Relaxed structures: bilayer Cd(OH)2

The layers stand free in vacuum.

One layer alone (1 Cd, 2 H and 2 O atoms), relaxed in r2SCAN+rVV10:
5
Lattice="3.4989 0 0 -1.7494 3.0301 0 0 0 25.92" pbc="T T F"
H 1.749 1.01 13.188
O 1.749 1.01 14.148
Cd 0 0 15.249
O 0 2.02 16.351
H 0 2.02 17.31
